Relaxed surfaces of Gd5Ru2O12 (C2/m)

Miller indices refer to the conventional cell with roughly a = 12.4 Å, b = 5.8 Å, c = 7.4 Å, beta = 107.5°. A slab's termination, or an adsorbate's site, needn't be the most stable one. Unless it was free, the lattice is the bulk crystal's, which may come from another functional.

A (310) slab (20 Gd, 48 O and 8 Ru atoms), relaxed in r2SCAN:
76
Lattice="7.4285 0 0 -1.8903 10.5974 0 0 0 28.5045" pbc="T T F"
O 2.521 2.092 7.668
O -0.03 4.8 8.586
O 1.839 8.16 8.595
Ru 3.378 0.993 8.713
O 3.755 4.744 8.664
O 5.496 8.304 8.717
O 5 -0.001 9.13
Gd -0.16 6.937 9.132
Gd 3.808 6.867 9.168
O 0.234 10.312 9.241
Gd 1.801 3.79 9.401
Gd 5.371 10.447 9.492
Gd 5.625 3.874 9.601
O -0.033 2.143 9.935
O 3.816 2.266 10.011
Ru 1.804 9.362 10.043
O 1.828 5.935 10.256
O 5.589 6.024 10.407
O 0.512 8.144 11.012
O 3.159 8.199 10.985
O 1.792 10.438 11.696
O 5.49 10.39 11.651
O 1.862 3.472 11.809
O 5.559 3.53 11.889
Ru 1.846 6.892 11.878
Gd -0.081 2.073 12.243
Gd 3.808 2.057 12.354
Gd 5.558 5.744 12.67
O 0.439 5.769 12.674
O 3.264 5.775 12.668
Gd -0.128 9.462 12.857
Gd 3.73 9.479 12.92
O 5.53 8.008 13.305
O 1.826 1.105 13.422
Ru 1.852 4.609 13.388
O 1.826 8.117 13.388
O 5.569 1.11 13.496
O 0.517 3.344 14.242
O 3.165 3.335 14.263
O 5.542 5.569 15.01
Ru 1.83 2.07 15.117
O 1.856 5.574 15.083
O -0.033 9.158 15.117
O 3.691 9.269 15.201
Gd 1.92 7.813 15.649
Gd 5.491 7.797 15.586
O 0.419 0.904 15.838
O 3.244 0.91 15.831
Gd 5.553 0.935 15.836
Gd -0.125 4.621 16.152
Gd 3.764 4.606 16.263
O 5.552 3.148 16.616
Ru -0.053 10.384 16.627
O 1.82 3.206 16.696
O 0.001 6.837 16.81
O 3.73 6.886 16.854
O -1.366 9.077 17.52
O 1.281 9.133 17.493
O 5.523 0.655 18.099
O 1.856 0.744 18.249
O -0.133 4.414 18.494
Ru -0.011 7.913 18.462
O 3.715 4.535 18.57
Gd 5.487 2.805 18.904
Gd 3.849 6.83 19.014
Gd 1.882 2.889 19.104
O 1.558 6.966 19.263
Gd 5.414 10.409 19.338
O 6.11 6.68 19.375
Gd 1.953 10.34 19.374
O -0.072 1.935 19.84
Ru 0.304 5.686 19.793
O 3.725 8.973 19.789
O 3.713 1.879 19.919
O -0.046 9.116 19.911
O 1.163 4.587 20.836
